Relaxed structures from a DFT study of Y in place of Al at the 180° domain wall on (10-10) in wurtzite AlN

They can include metastable forms and reference structures, such as a clean host or a free molecule. Learned potentials proposed many of the starting structures, and made any amorphous part.

The defect with the wall at one place (Al107N108Y), relaxed in r2SCAN+rVV10:
216
Lattice="9.8285 0 0 0 9.4973 0 -0.001 1.5844 24.7418" pbc="T T T"
N 2.663 2.286 0.961
Al 4.591 2.286 0.969
N 7.577 2.287 0.966
Al 9.504 2.286 0.974
N 2.664 5.452 0.966
Al 4.592 5.453 0.973
N 7.574 5.452 0.975
Al 9.502 5.452 0.988
N 2.663 8.619 0.961
Al 4.591 8.619 0.969
N 7.577 8.618 0.966
Al 9.504 8.619 0.975
Al 2.117 0.704 1.845
Al 7.03 0.704 1.847
Al 2.117 3.869 1.847
Al 2.117 7.036 1.847
N 0.222 0.704 1.86
N 5.135 0.704 1.856
N 0.222 3.867 1.863
N 5.135 3.868 1.858
Al 7.029 3.868 1.85
N 0.222 7.038 1.863
N 5.135 7.037 1.858
Al 7.029 7.037 1.85
N 2.674 0.705 3.677
Al 4.574 0.704 3.684
N 7.587 0.704 3.679
Al 9.488 0.705 3.686
N 2.674 3.869 3.678
Al 4.574 3.869 3.686
N 7.587 3.869 3.681
Al 9.488 3.868 3.688
N 2.674 7.036 3.679
Al 4.574 7.036 3.686
N 7.587 7.036 3.681
Al 9.488 7.037 3.688
N 0.216 2.286 4.59
Al 2.117 2.286 4.582
N 5.13 2.286 4.589
Al 7.031 2.286 4.583
N 0.216 5.452 4.587
Al 2.117 5.452 4.58
N 5.131 5.452 4.588
Al 7.031 5.452 4.582
N 0.216 8.62 4.588
Al 2.117 8.62 4.58
N 5.13 8.619 4.588
Al 7.031 8.62 4.582
N 2.679 2.287 6.41
Al 4.574 2.287 6.421
N 7.593 2.287 6.411
Al 9.488 2.287 6.421
N 2.68 5.452 6.407
Al 4.574 5.452 6.419
N 7.592 5.452 6.409
Al 9.488 5.452 6.417
N 2.68 8.62 6.407
Al 4.574 8.62 6.419
N 7.592 8.62 6.41
Al 9.488 8.62 6.418
N 0.207 0.704 7.3
Al 2.134 0.704 7.296
N 5.119 0.704 7.304
Al 7.047 0.704 7.297
N 0.207 3.87 7.299
Al 2.134 3.87 7.295
N 5.119 3.87 7.303
Al 7.047 3.87 7.297
N 0.209 7.036 7.292
Al 2.137 7.036 7.29
N 5.118 7.036 7.3
Al 7.046 7.036 7.293
Al 0.304 0.703 9.202
N 2.233 0.704 9.2
Al 5.219 0.704 9.208
N 7.146 0.704 9.201
Al 0.304 3.872 9.201
N 2.233 3.871 9.2
Al 5.219 3.87 9.208
N 7.146 3.871 9.201
Al 0.306 7.036 9.19
N 2.234 7.036 9.194
Al 5.218 7.036 9.204
N 7.143 7.036 9.194
Al 2.778 2.287 10.084
N 4.674 2.287 10.096
Al 7.692 2.287 10.082
N 9.587 2.287 10.081
Al 2.78 5.455 10.081
N 4.673 5.455 10.093
Al 7.692 5.457 10.079
N 9.587 5.461 10.077
Al 2.78 8.617 10.081
N 4.673 8.617 10.093
Al 7.691 8.615 10.079
N 9.587 8.611 10.077
Al 0.318 2.287 11.905
N 2.219 2.287 11.916
Al 5.237 2.287 11.924
N 7.138 2.288 11.918
Al 0.326 5.469 11.896
N 2.225 5.459 11.914
Al 5.234 5.457 11.92
N 7.132 5.461 11.908
Al 0.326 8.603 11.897
N 2.225 8.613 11.914
Al 5.234 8.615 11.92
N 7.132 8.611 11.908
Al 2.776 3.872 12.821
N 4.675 3.873 12.825
Al 7.692 3.882 12.813
N 9.594 3.897 12.771
Al 2.776 7.036 12.834
N 4.679 7.036 12.838
Al 7.688 7.036 12.828
N 9.594 7.036 12.831
Al 2.776 10.2 12.821
N 4.675 10.199 12.825
Al 7.692 10.191 12.813
N 9.594 10.175 12.771
Al 0.319 3.888 14.581
Al 5.234 3.89 14.648
N 7.12 3.902 14.636
Al 0.319 10.184 14.581
Al 5.234 10.182 14.648
N 7.12 10.171 14.636
N 2.23 3.867 14.658
Al 0.317 7.036 14.664
N 2.217 7.036 14.665
Al 5.235 7.036 14.665
N 7.142 7.036 14.66
N 2.23 10.205 14.658
N 9.506 2.288 15.281
Al 7.641 2.288 15.488
Al 2.841 2.288 15.561
N 4.743 2.288 15.562
N 9.603 5.441 15.587
Al 2.77 5.453 15.581
N 4.671 5.457 15.582
Al 7.692 5.456 15.579
Al 2.77 8.619 15.581
N 4.671 8.615 15.581
Al 7.692 8.617 15.579
N 9.603 8.631 15.586
Y 0.203 2.288 17.4
N 2.427 2.288 17.412
Al 5.259 2.288 17.414
N 7.234 2.288 17.409
N 2.233 5.449 17.419
Al 0.323 5.498 17.439
Al 5.234 5.471 17.408
N 7.12 5.478 17.399
Al 0.323 8.575 17.439
N 2.233 8.624 17.419
Al 5.234 8.602 17.408
N 7.12 8.595 17.399
Al 2.843 3.883 18.342
N 4.744 3.884 18.345
Al 2.778 7.037 18.341
N 4.674 7.037 18.341
Al 7.699 7.037 18.333
N 9.598 7.037 18.348
Al 2.843 10.19 18.342
N 4.744 10.189 18.345
Al 7.644 3.938 18.377
Al 7.644 10.135 18.377
N 9.51 4.096 18.482
N 9.51 9.977 18.482
Al 0.319 3.921 20.225
N 2.232 3.876 20.164
Al 5.234 3.875 20.193
N 7.122 3.876 20.205
Al 0.312 7.037 20.186
N 2.219 7.037 20.168
Al 5.237 7.037 20.17
N 7.143 7.037 20.166
Al 0.319 10.152 20.225
N 2.232 10.197 20.164
Al 5.234 10.198 20.193
N 7.122 10.197 20.205
Al 2.774 2.288 21.077
N 4.672 2.288 21.088
Al 7.697 2.288 21.086
N 9.603 2.288 21.084
Al 2.781 5.46 21.084
N 4.678 5.461 21.091
Al 7.698 5.461 21.098
N 9.596 5.48 21.143
Al 2.781 8.613 21.084
N 4.678 8.612 21.091
Al 7.698 8.612 21.098
N 9.596 8.594 21.143
Al 0.322 2.288 22.926
N 2.216 2.288 22.907
Al 5.237 2.288 22.921
N 7.134 2.288 22.915
N 2.222 5.455 22.915
Al 5.236 5.457 22.925
N 7.129 5.458 22.922
N 2.222 8.618 22.915
Al 5.236 8.617 22.925
N 7.129 8.615 22.922
Al 0.326 5.464 22.952
Al 0.326 8.61 22.952
Al 2.764 3.87 23.798
N 4.691 3.87 23.805
Al 7.677 3.872 23.803
N 9.606 3.87 23.814
Al 2.767 7.037 23.805
N 4.691 7.037 23.812
Al 7.678 7.037 23.814
N 9.607 7.037 23.839
Al 2.764 10.204 23.798
N 4.691 10.203 23.805
Al 7.677 10.202 23.803
N 9.606 10.204 23.814

The defect with the wall at one place (Al107N108Y), relaxed in r2SCAN+rVV10:
216
Lattice="9.8285 0 0 0 9.4973 0 -0.001 1.5844 24.7418" pbc="T T T"
N 2.679 2.286 0.939
Al 4.605 2.286 0.948
N 7.589 2.286 0.939
Al 9.517 2.286 0.934
Al 9.519 5.45 0.946
N 2.677 5.451 0.946
N 7.59 5.451 0.945
N 2.677 8.618 0.945
N 7.59 8.618 0.945
Al 9.519 8.619 0.946
Al 4.604 5.451 0.953
Al 4.604 8.618 0.953
N 0.236 0.711 1.821
Al 2.131 0.707 1.823
N 5.149 0.705 1.838
Al 7.043 0.705 1.825
N 0.236 3.861 1.822
Al 2.132 3.865 1.823
N 5.149 3.867 1.838
Al 7.043 3.867 1.825
N 0.236 7.035 1.826
Al 2.13 7.035 1.827
N 5.149 7.035 1.841
Al 7.045 7.035 1.828
Al 9.497 0.719 3.641
Al 9.497 3.853 3.641
Al 9.505 7.035 3.65
N 2.691 0.711 3.653
Al 4.588 0.707 3.665
N 7.597 0.709 3.658
N 2.691 3.861 3.653
Al 4.589 3.865 3.665
N 7.597 3.863 3.659
N 2.684 7.035 3.663
Al 4.585 7.035 3.668
N 7.604 7.035 3.66
N 0.229 5.425 4.516
N 0.229 8.645 4.516
N 0.229 2.286 4.575
Al 2.135 2.286 4.572
N 5.143 2.286 4.582
Al 7.046 2.286 4.579
Al 2.131 5.44 4.557
N 5.147 5.449 4.569
Al 7.047 5.45 4.566
Al 2.131 8.629 4.557
N 5.147 8.62 4.569
Al 7.047 8.62 4.565
Al 9.504 5.435 6.325
Al 9.504 8.635 6.325
N 2.681 2.286 6.405
Al 4.587 2.286 6.41
N 7.606 2.286 6.41
Al 9.506 2.286 6.408
N 2.703 5.421 6.38
Al 4.589 5.432 6.393
N 7.592 5.455 6.402
N 2.703 8.649 6.38
Al 4.589 8.638 6.393
N 7.592 8.615 6.402
N 0.317 7.035 7.026
Al 2.182 7.035 7.232
N 0.22 0.692 7.331
Al 2.13 0.706 7.323
N 5.151 0.708 7.326
Al 7.052 0.703 7.326
N 0.22 3.881 7.331
Al 2.13 3.867 7.323
N 5.151 3.865 7.326
Al 7.052 3.87 7.326
N 5.08 7.035 7.307
Al 6.982 7.035 7.306
N 2.702 0.728 9.144
N 2.702 3.845 9.144
Y 9.62 7.035 9.144
Al 4.589 0.721 9.153
N 7.589 0.699 9.163
Al 9.499 0.748 9.184
Al 9.499 3.825 9.184
Al 4.589 3.852 9.153
N 7.589 3.874 9.163
N 2.589 7.035 9.153
Al 4.563 7.035 9.158
N 7.396 7.035 9.156
N 0.225 2.287 10.092
Al 2.124 2.287 10.077
N 5.148 2.287 10.086
Al 7.045 2.287 10.085
Al 2.179 5.385 10.122
N 5.079 5.439 10.09
Al 6.98 5.44 10.087
N 5.079 8.631 10.09
Al 6.98 8.63 10.087
Al 2.179 8.686 10.122
N 0.312 5.226 10.227
N 0.312 8.844 10.227
N 2.679 2.287 11.911
Al 4.585 2.287 11.914
N 7.603 2.287 11.913
Al 9.51 2.287 11.931
N 2.7 5.447 11.95
Al 4.588 5.448 11.937
N 7.59 5.447 11.909
N 2.7 8.623 11.95
Al 4.588 8.622 11.937
N 7.59 8.624 11.909
Al 9.504 5.402 11.97
Al 9.504 8.669 11.97
Al 2.124 3.862 12.843
N 5.144 3.862 12.835
Al 7.041 3.863 12.829
N 0.219 7.035 12.828
Al 2.125 7.035 12.831
N 5.15 7.035 12.833
Al 7.048 7.035 12.822
Al 2.124 10.208 12.843
N 5.144 10.208 12.835
Al 7.041 10.208 12.829
N 0.227 3.843 12.887
N 0.227 10.227 12.887
N 2.693 3.865 14.667
Al 4.587 3.867 14.67
N 7.6 3.868 14.66
Al 9.496 3.86 14.697
N 2.688 7.035 14.659
Al 4.585 7.035 14.665
N 7.606 7.035 14.652
Al 9.501 7.035 14.671
N 2.693 10.206 14.667
Al 4.587 10.204 14.67
N 7.6 10.203 14.66
Al 9.496 10.211 14.697
Al 7.055 2.287 15.549
Al 2.145 5.452 15.548
N 5.131 5.453 15.55
Al 7.058 5.454 15.543
Al 2.145 8.619 15.548
N 5.131 8.617 15.55
Al 7.058 8.617 15.543
N 0.215 2.287 15.583
Al 2.144 2.287 15.559
N 5.131 2.287 15.556
N 0.216 5.454 15.559
N 0.216 8.617 15.558
N 7.16 5.453 17.448
N 7.16 8.618 17.447
Al 0.321 2.287 17.475
N 2.249 2.287 17.461
Al 5.231 2.287 17.46
N 7.159 2.287 17.453
Al 0.319 5.454 17.461
N 2.246 5.453 17.452
Al 5.232 5.453 17.455
Al 0.319 8.617 17.461
N 2.246 8.619 17.452
Al 5.232 8.618 17.455
Al 2.794 3.871 18.337
N 4.688 3.871 18.345
Al 7.706 3.871 18.333
N 9.601 3.872 18.349
Al 2.793 7.036 18.333
N 4.688 7.036 18.343
Al 7.706 7.036 18.331
N 9.601 7.036 18.346
Al 2.794 10.2 18.337
N 4.688 10.2 18.345
Al 7.706 10.2 18.333
N 9.601 10.198 18.349
Al 0.335 3.871 20.175
N 2.235 3.871 20.167
Al 5.249 3.87 20.172
N 7.149 3.87 20.165
Al 0.335 7.036 20.172
N 2.235 7.036 20.165
Al 5.249 7.036 20.171
N 7.149 7.036 20.163
Al 0.335 10.199 20.175
N 2.235 10.2 20.167
Al 5.249 10.201 20.172
N 7.149 10.2 20.165
Al 2.792 2.287 21.068
N 4.692 2.287 21.074
Al 7.706 2.287 21.067
N 9.606 2.287 21.074
Al 2.792 5.454 21.069
N 4.692 5.454 21.074
Al 7.706 5.454 21.067
N 9.606 5.454 21.075
Al 2.792 8.618 21.07
N 4.692 8.618 21.076
Al 7.706 8.618 21.068
N 9.606 8.618 21.076
Al 0.335 2.287 22.904
N 2.23 2.287 22.896
Al 5.249 2.286 22.905
N 7.143 2.286 22.894
Al 0.335 5.454 22.904
N 2.23 5.454 22.896
Al 5.249 5.454 22.906
N 7.143 5.455 22.894
Al 0.335 8.618 22.907
N 2.23 8.618 22.897
Al 5.249 8.618 22.908
N 7.144 8.619 22.896
Al 2.777 3.87 23.779
N 4.704 3.87 23.786
Al 7.685 3.87 23.777
N 9.613 3.87 23.778
Al 2.775 7.036 23.784
N 4.703 7.036 23.79
Al 7.688 7.036 23.782
N 9.616 7.035 23.786
Al 2.775 10.202 23.783
N 4.703 10.202 23.79
Al 7.688 10.202 23.781
N 9.616 10.202 23.785

The defect with the wall at one place (Al107N108Y), relaxed in r2SCAN+rVV10:
216
Lattice="9.8285 0 0 0 9.4973 0 -0.001 1.5844 24.7418" pbc="T T T"
N 2.666 2.286 0.947
N 7.579 2.286 0.948
N 2.666 5.454 0.948
N 7.579 5.454 0.949
N 2.665 8.618 0.95
Al 4.593 2.287 0.954
Al 9.507 2.286 0.952
Al 4.593 5.454 0.954
Al 9.507 5.454 0.953
Al 4.593 8.618 0.956
N 7.579 8.618 0.95
Al 9.507 8.618 0.956
N 0.224 0.705 1.839
Al 2.119 0.705 1.83
N 5.138 0.704 1.842
Al 7.033 0.704 1.832
N 0.225 3.87 1.832
Al 2.119 3.87 1.827
N 5.138 3.87 1.838
Al 7.032 3.87 1.827
N 0.224 7.035 1.84
Al 2.119 7.035 1.831
N 5.138 7.036 1.842
Al 7.033 7.036 1.832
N 2.676 0.705 3.663
Al 4.577 0.705 3.67
N 7.59 0.705 3.664
Al 9.491 0.706 3.666
N 2.678 3.87 3.657
Al 4.577 3.87 3.665
N 7.589 3.87 3.657
Al 9.49 3.87 3.655
N 2.676 7.035 3.663
Al 4.577 7.036 3.67
N 7.591 7.035 3.664
Al 9.491 7.035 3.667
N 0.22 2.295 4.559
Al 2.121 2.291 4.563
N 5.133 2.289 4.572
Al 7.033 2.29 4.563
N 0.22 5.445 4.559
Al 2.121 5.449 4.563
N 5.133 5.451 4.572
Al 7.033 5.451 4.563
N 0.216 8.619 4.566
Al 2.117 8.619 4.563
N 5.137 8.619 4.572
Al 7.038 8.619 4.569
N 2.686 2.298 6.392
Al 4.577 2.295 6.403
N 7.594 2.292 6.391
Al 9.491 2.299 6.385
N 2.686 5.442 6.392
Al 4.577 5.445 6.403
N 7.594 5.449 6.391
Al 9.491 5.442 6.385
N 2.686 8.619 6.388
Al 4.576 8.619 6.4
N 7.595 8.619 6.405
Al 9.495 8.619 6.402
N 0.233 0.728 7.234
N 0.233 7.013 7.234
Al 2.154 0.709 7.269
N 5.11 0.708 7.284
Al 7.039 0.714 7.278
N 0.202 3.87 7.295
Al 2.132 3.87 7.291
N 5.126 3.87 7.3
Al 7.053 3.87 7.291
Al 2.154 7.031 7.269
N 5.11 7.033 7.284
Al 7.039 7.027 7.278
Al 0.296 0.725 9.118
Al 0.296 7.016 9.118
N 2.237 0.701 9.187
Al 5.21 0.725 9.191
N 7.117 0.739 9.181
Al 0.296 3.871 9.207
N 2.22 3.87 9.201
Al 5.219 3.87 9.207
N 7.152 3.87 9.199
N 2.237 7.04 9.187
Al 5.21 7.016 9.191
N 7.117 7.003 9.181
N 9.49 8.619 9.784
Al 7.636 8.619 9.995
Al 2.766 2.287 10.09
N 4.66 2.294 10.101
Al 7.688 2.29 10.093
N 9.592 2.275 10.107
N 4.66 5.447 10.101
Al 2.766 5.454 10.09
Al 7.688 5.451 10.093
N 9.592 5.467 10.107
Al 2.834 8.619 10.067
N 4.729 8.619 10.082
N 2.229 2.283 11.934
Al 5.231 2.305 11.93
N 7.115 2.312 11.919
Al 5.231 5.436 11.93
N 7.115 5.429 11.919
N 2.229 5.459 11.934
Y 0.197 8.62 11.908
N 2.418 8.619 11.926
Al 5.258 8.619 11.933
N 7.229 8.619 11.925
Al 0.322 2.331 11.961
Al 0.322 5.41 11.961
Al 2.772 3.871 12.856
N 4.669 3.871 12.858
Al 7.693 3.871 12.85
N 9.593 3.871 12.864
Al 2.835 7.026 12.857
N 4.737 7.024 12.861
Al 7.639 6.97 12.894
Al 2.835 10.213 12.857
N 4.738 10.215 12.861
Al 7.639 10.268 12.894
N 9.507 0.927 12.998
N 9.507 6.815 12.997
Al 0.309 3.871 14.702
N 2.215 3.871 14.685
Al 5.233 3.871 14.686
N 7.139 3.871 14.684
Al 0.317 6.988 14.739
N 2.228 7.032 14.681
Al 5.231 7.033 14.708
N 7.118 7.032 14.721
N 2.228 10.208 14.681
Al 5.231 10.206 14.708
N 7.118 10.207 14.721
Al 0.317 10.252 14.74
Al 2.774 2.294 15.606
N 4.674 2.295 15.607
Al 7.692 2.295 15.619
Al 2.774 5.447 15.606
N 4.674 5.447 15.607
Al 7.692 5.447 15.619
Al 2.769 8.62 15.599
N 4.669 8.62 15.604
Al 7.691 8.62 15.608
N 9.599 8.62 15.6
N 9.592 2.313 15.657
N 9.592 5.428 15.657
N 2.224 2.29 17.436
Al 5.23 2.291 17.434
N 7.131 2.292 17.441
N 7.131 5.45 17.441
N 2.224 5.452 17.436
Al 5.23 5.451 17.435
Al 0.317 8.62 17.436
N 2.219 8.62 17.428
Al 5.232 8.62 17.43
N 7.136 8.62 17.434
Al 0.321 2.298 17.46
Al 0.321 5.444 17.461
Al 2.779 3.871 18.348
N 4.678 3.871 18.348
Al 2.777 7.038 18.342
N 4.678 7.038 18.342
Al 7.689 7.036 18.345
N 9.592 7.038 18.349
Al 2.777 10.202 18.341
N 4.678 10.202 18.341
Al 7.689 10.204 18.345
N 9.592 10.202 18.349
Al 7.689 3.871 18.354
N 9.591 3.871 18.373
Al 0.32 3.871 20.187
N 2.223 3.871 20.174
Al 5.232 3.871 20.174
N 7.134 3.871 20.177
Al 0.318 7.038 20.174
N 2.222 7.038 20.168
Al 5.233 7.037 20.169
N 7.135 7.037 20.17
Al 0.318 10.201 20.174
N 2.222 10.202 20.168
Al 5.233 10.203 20.169
N 7.135 10.203 20.17
Al 2.78 2.287 21.075
N 4.679 2.287 21.079
Al 7.693 2.287 21.077
N 9.593 2.285 21.085
Al 2.78 5.455 21.075
N 4.679 5.455 21.079
Al 7.693 5.455 21.077
N 9.593 5.457 21.085
Al 2.78 8.62 21.073
N 4.679 8.62 21.078
Al 7.693 8.62 21.075
N 9.593 8.62 21.082
Al 0.322 2.287 22.914
N 2.218 2.287 22.901
Al 5.236 2.288 22.91
N 7.131 2.287 22.903
Al 0.322 5.456 22.913
N 2.217 5.455 22.901
Al 5.236 5.455 22.91
N 7.131 5.455 22.903
Al 0.322 8.62 22.912
N 2.217 8.62 22.9
Al 5.236 8.62 22.909
N 7.131 8.621 22.901
Al 2.763 3.871 23.786
N 4.691 3.871 23.792
Al 7.676 3.871 23.787
N 9.604 3.871 23.792
Al 2.763 7.038 23.786
N 4.691 7.038 23.792
Al 7.676 7.038 23.787
N 9.604 7.038 23.793
Al 2.763 10.202 23.788
N 4.69 10.202 23.794
Al 7.677 10.202 23.788
N 9.604 10.202 23.795

The defect with the wall at one place (Al107N108Y), relaxed in r2SCAN+rVV10:
216
Lattice="9.8285 0 0 0 9.4973 0 -0.001 1.5844 24.7418" pbc="T T T"
N 2.667 2.286 0.948
N 7.58 2.286 0.949
N 2.667 5.454 0.948
N 7.58 5.454 0.949
N 2.667 8.618 0.95
Al 4.594 2.286 0.954
Al 9.509 2.286 0.951
Al 4.594 5.453 0.955
Al 9.508 5.454 0.951
Al 4.595 8.618 0.956
N 7.581 8.618 0.951
Al 9.509 8.618 0.955
N 0.227 0.704 1.837
Al 2.122 0.704 1.831
N 5.141 0.704 1.842
Al 7.036 0.704 1.833
N 0.228 3.87 1.829
Al 2.123 3.87 1.828
N 5.14 3.87 1.839
Al 7.034 3.87 1.829
N 0.227 7.035 1.838
Al 2.122 7.035 1.832
N 5.141 7.035 1.843
Al 7.035 7.035 1.833
Al 9.493 3.87 3.65
N 2.682 0.705 3.662
Al 4.581 0.704 3.67
N 7.595 0.705 3.664
Al 9.496 0.706 3.662
N 2.684 3.87 3.656
Al 4.581 3.87 3.667
N 7.593 3.87 3.658
N 2.682 7.035 3.663
Al 4.581 7.035 3.67
N 7.595 7.035 3.664
Al 9.496 7.034 3.663
N 0.226 2.296 4.554
Al 2.13 2.291 4.566
N 5.139 2.288 4.574
Al 7.04 2.289 4.569
N 0.226 5.444 4.554
Al 2.13 5.449 4.566
N 5.139 5.452 4.574
Al 7.04 5.45 4.569
N 0.227 8.619 4.559
Al 2.128 8.619 4.568
N 5.141 8.619 4.576
Al 7.044 8.619 4.572
N 2.689 2.295 6.392
Al 4.589 2.29 6.403
N 7.595 2.293 6.396
Al 9.498 2.305 6.373
N 2.689 5.445 6.392
Al 4.589 5.45 6.403
N 7.595 5.447 6.396
Al 9.498 5.435 6.373
N 2.685 8.619 6.397
Al 4.588 8.619 6.403
N 7.604 8.619 6.401
Al 9.509 8.619 6.384
N 0.233 0.734 7.246
N 0.233 7.006 7.246
Al 2.132 0.713 7.292
N 5.147 0.704 7.312
Al 7.043 0.708 7.3
N 0.224 3.87 7.314
Al 2.127 3.87 7.308
N 5.141 3.87 7.32
Al 7.041 3.87 7.314
Al 2.132 7.028 7.292
N 5.147 7.036 7.312
Al 7.043 7.033 7.3
N 2.712 0.722 9.117
Al 4.598 0.712 9.146
N 7.607 0.714 9.134
Al 9.508 0.731 9.056
N 2.679 3.87 9.143
Al 4.575 3.87 9.15
N 7.605 3.87 9.146
N 2.712 7.018 9.117
Al 4.598 7.029 9.146
N 7.607 7.026 9.134
Al 9.508 7.009 9.056
Al 9.501 3.87 9.155
N 0.287 8.619 9.738
N 0.215 2.275 10.047
Al 2.147 2.281 10.035
N 5.123 2.291 10.041
Al 7.051 2.292 10.042
N 5.123 5.449 10.041
Al 7.051 5.448 10.042
N 0.215 5.466 10.047
Al 2.147 5.459 10.035
Al 2.18 8.619 9.971
N 5.156 8.619 10.047
Al 7.063 8.619 10.013
N 2.245 2.287 11.947
N 7.113 2.313 11.948
N 7.113 5.427 11.948
N 2.245 5.454 11.946
Y 0.047 8.619 11.906
N 2.346 8.619 11.884
Al 0.314 2.334 11.977
Al 5.203 2.302 11.951
Al 0.314 5.407 11.977
Al 5.203 5.439 11.951
Al 5.227 8.619 11.955
N 7.252 8.619 11.963
Al 7.693 3.87 12.849
Al 2.8 7.043 12.829
Al 2.8 10.195 12.828
Al 2.773 3.87 12.852
N 4.66 3.87 12.862
N 9.586 3.87 12.864
Al 7.629 6.948 12.915
N 4.707 7.033 12.86
N 4.707 10.205 12.86
Al 7.629 10.29 12.915
N 9.495 0.945 13.009
N 9.495 6.795 13.009
Al 0.302 3.871 14.705
N 2.206 3.871 14.682
Al 5.229 3.871 14.691
N 7.133 3.871 14.688
Al 0.313 6.987 14.743
N 2.22 7.034 14.673
Al 5.21 7.033 14.711
N 7.099 7.029 14.731
N 2.22 10.205 14.673
Al 5.21 10.205 14.711
N 7.099 10.209 14.731
Al 0.313 10.252 14.743
Al 2.764 2.293 15.6
N 4.664 2.296 15.607
Al 7.683 2.296 15.625
Al 2.764 5.448 15.6
N 4.664 5.446 15.607
Al 7.683 5.445 15.625
Al 2.756 8.619 15.596
N 4.656 8.619 15.607
Al 7.678 8.619 15.611
N 9.586 8.619 15.599
N 9.583 2.313 15.661
N 9.583 5.428 15.661
N 2.217 2.289 17.434
Al 5.222 2.29 17.436
N 7.122 2.292 17.445
N 7.122 5.449 17.445
N 2.217 5.452 17.434
Al 5.222 5.451 17.436
Al 0.308 8.619 17.436
N 2.209 8.619 17.427
Al 5.224 8.619 17.432
N 7.128 8.619 17.438
Al 0.315 2.298 17.463
Al 0.315 5.443 17.463
Al 2.772 3.871 18.346
N 4.671 3.871 18.348
Al 2.769 7.038 18.34
N 4.67 7.037 18.342
Al 7.682 7.035 18.347
Al 2.769 10.201 18.34
N 4.67 10.201 18.342
Al 7.682 10.204 18.347
Al 7.683 3.871 18.357
N 9.585 3.871 18.375
N 9.585 7.038 18.35
N 9.585 10.201 18.35
Al 0.315 3.871 20.188
N 2.218 3.871 20.173
Al 5.227 3.871 20.174
N 7.128 3.871 20.179
Al 0.314 7.038 20.175
N 2.217 7.037 20.168
Al 5.227 7.037 20.17
N 7.13 7.037 20.172
Al 0.314 10.201 20.174
N 2.217 10.202 20.168
Al 5.227 10.202 20.169
N 7.13 10.203 20.172
Al 2.776 2.287 21.075
N 4.675 2.287 21.08
Al 7.689 2.287 21.078
N 9.59 2.285 21.086
Al 2.776 5.455 21.075
N 4.675 5.455 21.08
Al 7.69 5.455 21.078
N 9.59 5.457 21.086
Al 2.776 8.62 21.073
N 4.675 8.62 21.078
Al 7.689 8.62 21.076
N 9.589 8.62 21.082
Al 0.321 2.286 22.913
N 2.216 2.287 22.902
Al 5.234 2.287 22.91
N 7.129 2.287 22.904
Al 0.321 5.455 22.913
N 2.216 5.455 22.902
Al 5.234 5.455 22.91
N 7.129 5.455 22.904
Al 0.321 8.62 22.911
N 2.216 8.62 22.9
Al 5.234 8.62 22.909
N 7.129 8.62 22.902
Al 2.763 3.871 23.787
N 4.69 3.871 23.792
Al 7.675 3.871 23.787
N 9.603 3.871 23.791
Al 2.763 7.038 23.787
N 4.69 7.038 23.793
Al 7.675 7.038 23.788
N 9.603 7.038 23.792
Al 2.763 10.202 23.788
N 4.69 10.202 23.794
Al 7.676 10.202 23.789
N 9.603 10.202 23.794
